Relaxed crystal structures

RbBa3Zr4O12 (Im-3m), relaxed in r2SCAN:
{"group": "Im-3m", "cell": {"a": 8.421}, "sites": [["Rb", "2a", 0, 0, 0], ["Ba", "6b", 0, 0.5, 0.5], ["Zr", "8c", 0.25, 0.25, 0.25], ["O", "24h", 0, 0.2543, 0.2543]]}

TlBaZr2O6 (Fm-3m), relaxed in r2SCAN:
{"group": "Fm-3m", "cell": {"a": 8.363}, "sites": [["Tl", "4a", 0, 0, 0], ["Ba", "4b", 0.5, 0.5, 0.5], ["Zr", "8c", 0.25, 0.25, 0.25], ["O", "24d", 0, 0.25, 0.25]]}

CsBaZr2O6 (Fm-3m), relaxed in r2SCAN:
{"group": "Fm-3m", "cell": {"a": 8.495}, "sites": [["Cs", "4a", 0, 0, 0], ["Ba", "4b", 0.5, 0.5, 0.5], ["Zr", "8c", 0.25, 0.25, 0.25], ["O", "24d", 0, 0.25, 0.25]]}

RbBa7Zr8O24 (Pm-3m), relaxed in r2SCAN:
{"group": "Pm-3m", "cell": {"a": 8.415}, "sites": [["Rb", "1a", 0, 0, 0], ["Ba", "1b", 0.5, 0.5, 0.5], ["Ba", "3c", 0, 0.5, 0.5], ["Ba", "3d", 0.5, 0, 0], ["Zr", "8g", 0.2492, 0.2492, 0.2492], ["O", "12i", 0, 0.2557, 0.2557], ["O", "12j", 0.5, 0.2513, 0.2513]]}

AgZrO3 (P-1), relaxed in r2SCAN:
{"group": "P-1", "cell": {"a": 5.351, "b": 5.628, "c": 5.653, "alpha": 67.94, "beta": 63.71, "gamma": 85.95}, "sites": [["Ag", "2i", 0.157, 0.4492, 0.2067], ["Zr", "2i", 0.3465, 0.0406, 0.8006], ["O", "2i", 0.0228, 0.2367, 0.0157], ["O", "2i", 0.347, 0.7764, 0.1947], ["O", "2i", 0.3804, 0.1919, 0.3986]]}

CsBa7Zr8O24 (Pm-3m), relaxed in r2SCAN:
{"group": "Pm-3m", "cell": {"a": 8.429}, "sites": [["Cs", "1a", 0, 0, 0], ["Ba", "1b", 0.5, 0.5, 0.5], ["Ba", "3c", 0, 0.5, 0.5], ["Ba", "3d", 0.5, 0, 0], ["Zr", "8g", 0.25, 0.25, 0.25], ["O", "12i", 0, 0.258, 0.258], ["O", "12j", 0.5, 0.2521, 0.2521]]}

CsBa6Zr7O21 (R-3), relaxed in r2SCAN:
{"group": "R-3", "cell": {"a": 15.771, "c": 7.304}, "sites": [["Cs", "3a", 0, 0, 0], ["Ba", "18f", 0.1426, 0.4285, 0.0012], ["Zr", "3b", 0, 0, 0.5], ["Zr", "18f", 0.143, 0.4291, 0.4998], ["O", "9e", 0.5, 0, 0], ["O", "18f", 0.1475, 0.925, -0.002], ["O", "18f", 0.2885, 0.3581, 0.0056], ["O", "18f", 0.5687, 0.211, 0.9916]]}

CsBa6Zr7O21 (R-3), relaxed in PBEsol:
{"group": "R-3", "cell": {"a": 15.675, "c": 7.26}, "sites": [["Cs", "3a", 0, 0, 0], ["Ba", "18f", 0.1424, 0.4283, 0.0021], ["Zr", "3b", 0, 0, 0.5], ["Zr", "18f", 0.143, 0.4291, 0.4998], ["O", "9e", 0.5, 0, 0], ["O", "18f", 0.1477, 0.9245, -0.0026], ["O", "18f", 0.289, 0.3584, 0.0068], ["O", "18f", 0.5688, 0.2109, 0.9915]]}

CsBa6Zr7O21 (P2/m), relaxed in r2SCAN:
{"group": "P2/m", "cell": {"a": 9.428, "b": 4.213, "c": 13.336, "beta": 98.14}, "sites": [["Cs", "1a", 0, 0, 0], ["Ba", "2m", 0.4285, 0, 0.1422], ["Ba", "2m", 0.857, 0, 0.2847], ["Ba", "2m", 0.285, 0, 0.4277], ["Zr", "1f", 0, 0.5, 0.5], ["Zr", "2n", 0.1421, 0.5, 0.2137], ["Zr", "2n", 0.5707, 0.5, 0.3567], ["Zr", "2n", 0.7147, 0.5, 0.0708], ["O", "1c", 0, 0, 0.5], ["O", "2m", 0.1475, 0, 0.224], ["O", "2m", 0.5716, 0, 0.3576], ["O", "2m", 0.7028, 0, 0.075], ["O", "1h", 0.5, 0.5, 0.5], ["O", "1e", 0.5, 0.5, 0], ["O", "2n", 0.2284, 0.5, 0.0766], ["O", "2n", 0.6374, 0.5, 0.2136], ["O", "2n", 0.0746, 0.5, 0.3595], ["O", "2n", 0.9229, 0.5, 0.1538], ["O", "2n", 0.356, 0.5, 0.2896], ["O", "2n", 0.786, 0.5, 0.4273]]}

CsBa6Zr7O21 (P63/mmc), relaxed in r2SCAN:
{"group": "P6_3/mmc", "cell": {"a": 5.992, "c": 34.412}, "sites": [["Cs", "2c", "1/3", "2/3", 0.25], ["Ba", "4f", "1/3", "2/3", 0.0344], ["Ba", "4e", 0, 0, 0.1037], ["Ba", "4f", "2/3", "1/3", 0.1838], ["Zr", "2a", 0, 0, 0], ["Zr", "4f", "2/3", "1/3", 0.071], ["Zr", "4f", "1/3", "2/3", 0.1397], ["Zr", "4e", 0, 0, 0.2062], ["O", "6h", 0.8499, 0.6998, 0.25], ["O", "12k", 0.8333, 0.6666, 0.0352], ["O", "12k", 0.4991, -0.0018, 0.1051], ["O", "12k", 0.1651, 0.3302, 0.1743]]}
